Relaxed structures from a DFT study of CH3CCH2 adsorbed on Co/Si-terminated CoSi(100)

They can include metastable forms and reference structures, such as a clean host or a free molecule. Learned potentials proposed many of the starting structures, and made any amorphous part.

A slab (C3Co48H5Si48), relaxed in rev-vdW-DF2 with the first 48 atoms held:
104
Lattice="12.4992 0 0 -3.1248 9.3744 0 0 0 25" pbc="T T F"
Co 0 2.219 6
Co 6.25 2.219 6
Co 3.125 5.344 6
Co 9.374 5.344 6
Co 0 8.469 6
Co 6.25 8.469 6
Si 0.983 0 6.055
Si 7.232 0 6.055
Si 4.107 3.125 6.055
Si 10.357 3.125 6.055
Si 0.983 6.25 6.055
Si 7.232 6.25 6.055
Si 4.687 0.58 6.874
Si 10.937 0.58 6.874
Co 2.468 1.562 6.929
Co 8.718 1.562 6.929
Si 1.562 3.704 6.874
Si 7.812 3.704 6.874
Co -0.657 4.687 6.929
Co 5.593 4.687 6.929
Si -1.562 6.829 6.874
Si 4.687 6.829 6.874
Co 2.468 7.812 6.929
Co 8.718 7.812 6.929
Co 4.687 2.468 8.21
Co 10.937 2.468 8.21
Co 1.562 5.593 8.21
Co 7.812 5.593 8.21
Co -1.562 8.718 8.21
Co 4.687 8.718 8.21
Si 0.58 1.562 8.264
Si 6.829 1.562 8.264
Si 3.704 4.687 8.264
Si 9.954 4.687 8.264
Si 0.58 7.812 8.264
Si 6.829 7.812 8.264
Co 5.344 0 9.139
Co 11.594 0 9.139
Si 3.125 0.983 9.084
Si 9.374 0.983 9.084
Co 2.219 3.125 9.139
Co 8.469 3.125 9.139
Si 0 4.107 9.084
Si 6.25 4.107 9.084
Co -0.906 6.25 9.139
Co 5.344 6.25 9.139
Si 3.125 7.232 9.084
Si 9.374 7.232 9.084
Co 0.014 2.218 10.427
Co 6.261 2.213 10.424
Co 9.384 5.34 10.424
Co 3.138 5.35 10.424
Co 0.012 8.471 10.413
Co 6.265 8.466 10.425
Si 0.984 0.004 10.495
Si 7.234 0.002 10.487
Si 4.106 3.117 10.484
Si 10.358 3.124 10.494
Si 7.234 6.248 10.494
Si 0.987 6.251 10.49
Si 4.69 0.55 11.348
Si 10.944 0.572 11.306
Co 2.478 1.535 11.331
Co 8.736 1.535 11.305
Si 1.568 3.7 11.3
Si 7.817 3.691 11.3
Co -0.644 4.666 11.306
Co 5.606 4.658 11.301
Si -1.562 6.824 11.298
Si 4.701 6.815 11.305
Co 2.488 7.8 11.337
Co 8.738 7.788 11.309
Co 4.7 2.462 12.578
Co 10.983 2.491 12.612
Co 1.615 5.617 12.606
Co 7.857 5.606 12.611
Co -1.505 8.749 12.607
Co 4.737 8.731 12.598
Si 6.844 1.514 12.83
Si 0.605 7.796 12.773
Si 6.864 7.793 12.839
Si 0.607 1.55 12.86
Si 3.746 4.664 12.851
Si 9.982 4.668 12.855
Co 2.202 3.106 13.401
Co 8.45 3.065 13.4
Co -0.913 6.207 13.401
Co 5.356 6.185 13.401
Co 8.46 9.323 13.411
Si 9.464 0.947 13.47
Si 6.331 4.037 13.454
Si 0.09 4.085 13.463
Si 3.252 7.166 13.501
Si 9.475 7.202 13.464
Co 2.271 9.229 13.527
Si 3.151 0.991 13.627
C 4.054 0.183 15.09
H 5.568 1.752 15.298
C 5.325 0.695 15.426
H -0.401 7.84 15.401
C 0.347 8.45 15.935
H 5.898 0.187 16.211
H 1.138 7.779 16.309
H -0.161 8.897 16.807

A slab (C3Co48H5Si48), relaxed in rev-vdW-DF2 with the first 48 atoms held:
104
Lattice="12.4992 0 0 -3.1248 9.3744 0 0 0 25" pbc="T T F"
Co 0 2.219 6
Co 6.25 2.219 6
Co 3.125 5.344 6
Co 9.374 5.344 6
Co 0 8.469 6
Co 6.25 8.469 6
Si 0.983 0 6.055
Si 7.232 0 6.055
Si 4.107 3.125 6.055
Si 10.357 3.125 6.055
Si 0.983 6.25 6.055
Si 7.232 6.25 6.055
Si 4.687 0.58 6.874
Si 10.937 0.58 6.874
Co 2.468 1.562 6.929
Co 8.718 1.562 6.929
Si 1.562 3.704 6.874
Si 7.812 3.704 6.874
Co -0.657 4.687 6.929
Co 5.593 4.687 6.929
Si -1.562 6.829 6.874
Si 4.687 6.829 6.874
Co 2.468 7.812 6.929
Co 8.718 7.812 6.929
Co 4.687 2.468 8.21
Co 10.937 2.468 8.21
Co 1.562 5.593 8.21
Co 7.812 5.593 8.21
Co -1.562 8.718 8.21
Co 4.687 8.718 8.21
Si 0.58 1.562 8.264
Si 6.829 1.562 8.264
Si 3.704 4.687 8.264
Si 9.954 4.687 8.264
Si 0.58 7.812 8.264
Si 6.829 7.812 8.264
Co 5.344 0 9.139
Co 11.594 0 9.139
Si 3.125 0.983 9.084
Si 9.374 0.983 9.084
Co 2.219 3.125 9.139
Co 8.469 3.125 9.139
Si 0 4.107 9.084
Si 6.25 4.107 9.084
Co -0.906 6.25 9.139
Co 5.344 6.25 9.139
Si 3.125 7.232 9.084
Si 9.374 7.232 9.084
Co 0.016 2.215 10.417
Co 6.259 2.218 10.418
Co 3.135 5.34 10.427
Co 9.388 5.342 10.422
Co 0.014 8.466 10.425
Co 6.268 8.482 10.429
Si 7.24 0.005 10.493
Si 4.107 3.126 10.493
Si 10.351 3.118 10.496
Si 0.982 6.247 10.496
Si 7.234 6.248 10.486
Si -2.14 9.372 10.493
Si 4.692 0.573 11.298
Si 10.954 0.558 11.307
Co 2.486 1.534 11.312
Si 1.566 3.69 11.304
Si 7.825 3.699 11.316
Co -0.645 4.652 11.309
Co 5.606 4.669 11.31
Si -1.551 6.814 11.302
Si 4.694 6.819 11.301
Co 2.484 7.789 11.308
Co 8.738 7.779 11.312
Co 8.735 1.545 11.379
Co 4.735 2.498 12.611
Co 10.969 2.453 12.588
Co 1.605 5.608 12.612
Co 7.85 5.625 12.599
Co -1.504 8.733 12.607
Co 4.743 8.723 12.595
Si 0.602 1.545 12.844
Si 6.851 1.556 12.771
Si 3.731 4.671 12.843
Si 9.966 4.661 12.846
Si 0.619 7.792 12.854
Si 6.855 7.805 12.851
Co 2.211 3.067 13.408
Co -0.91 6.186 13.401
Co 5.333 6.201 13.419
Co 2.224 9.332 13.4
Co 8.499 9.301 13.402
Si 3.233 0.945 13.47
Co 8.429 3.096 13.509
Si 0.082 4.054 13.465
Si 6.337 4.093 13.475
Si 3.219 7.202 13.463
Si 9.485 7.175 13.464
Si 9.497 0.892 13.621
C 8.686 1.746 15.109
H 10.252 3.254 15.342
H 6.943 0.436 15.367
C 9.196 3.008 15.468
C 7.543 1.181 15.918
H 8.677 3.583 16.244
H 6.867 1.979 16.269
H 7.954 0.67 16.806

A slab (C3Co48H5Si48), relaxed in rev-vdW-DF2 with the first 48 atoms held:
104
Lattice="12.4992 0 0 -3.1248 9.3744 0 0 0 25" pbc="T T F"
Co 0 2.219 6
Co 6.25 2.219 6
Co 3.125 5.344 6
Co 9.374 5.344 6
Co 0 8.469 6
Co 6.25 8.469 6
Si 0.983 0 6.055
Si 7.232 0 6.055
Si 4.107 3.125 6.055
Si 10.357 3.125 6.055
Si 0.983 6.25 6.055
Si 7.232 6.25 6.055
Si 4.687 0.58 6.874
Si 10.937 0.58 6.874
Co 2.468 1.562 6.929
Co 8.718 1.562 6.929
Si 1.562 3.704 6.874
Si 7.812 3.704 6.874
Co -0.657 4.687 6.929
Co 5.593 4.687 6.929
Si -1.562 6.829 6.874
Si 4.687 6.829 6.874
Co 2.468 7.812 6.929
Co 8.718 7.812 6.929
Co 4.687 2.468 8.21
Co 10.937 2.468 8.21
Co 1.562 5.593 8.21
Co 7.812 5.593 8.21
Co -1.562 8.718 8.21
Co 4.687 8.718 8.21
Si 0.58 1.562 8.264
Si 6.829 1.562 8.264
Si 3.704 4.687 8.264
Si 9.954 4.687 8.264
Si 0.58 7.812 8.264
Si 6.829 7.812 8.264
Co 5.344 0 9.139
Co 11.594 0 9.139
Si 3.125 0.983 9.084
Si 9.374 0.983 9.084
Co 2.219 3.125 9.139
Co 8.469 3.125 9.139
Si 0 4.107 9.084
Si 6.25 4.107 9.084
Co -0.906 6.25 9.139
Co 5.344 6.25 9.139
Si 3.125 7.232 9.084
Si 9.374 7.232 9.084
Co 0.011 2.216 10.429
Co 6.263 2.214 10.419
Co 3.139 5.345 10.422
Co 9.383 5.341 10.425
Co 0.01 8.47 10.418
Co 6.263 8.467 10.427
Si 0.985 0.003 10.504
Si 7.232 0.002 10.487
Si 4.109 3.115 10.486
Si 10.355 3.123 10.494
Si 0.987 6.247 10.484
Si 7.233 6.249 10.495
Si 4.69 0.553 11.342
Si 10.942 0.572 11.306
Co 2.48 1.536 11.331
Co 8.729 1.532 11.314
Si 1.567 3.702 11.295
Si 7.814 3.692 11.302
Co -0.643 4.666 11.303
Co 5.608 4.659 11.302
Si -1.563 6.825 11.297
Si 4.698 6.819 11.3
Co 2.485 7.803 11.322
Co 8.741 7.789 11.312
Co 4.711 2.455 12.579
Co 10.976 2.494 12.614
Co 1.613 5.624 12.606
Co 7.856 5.613 12.613
Co 4.731 8.739 12.606
Co -1.496 8.751 12.632
Si 6.833 1.519 12.839
Si 3.746 4.659 12.845
Si 9.979 4.67 12.845
Si 0.601 7.794 12.751
Si 6.858 7.798 12.841
Si 0.602 1.556 12.856
Co 2.197 3.107 13.391
Co 8.448 3.067 13.404
Co -0.917 6.204 13.397
Co 5.344 6.195 13.4
Co 8.46 9.324 13.411
Si 9.469 0.945 13.472
Si 0.089 4.089 13.459
Si 6.332 4.056 13.455
Si 3.237 7.172 13.478
Si 9.478 7.202 13.47
Si 3.134 0.988 13.637
Co 2.229 9.249 13.56
C 4.223 0.584 15.134
H 0.8 7.792 15.294
C 1.483 8.637 15.435
H 4.641 2.691 15.533
C 4.732 1.706 16.012
H 2.218 8.481 16.235
H 5.789 1.554 16.29
H 4.14 1.725 16.943
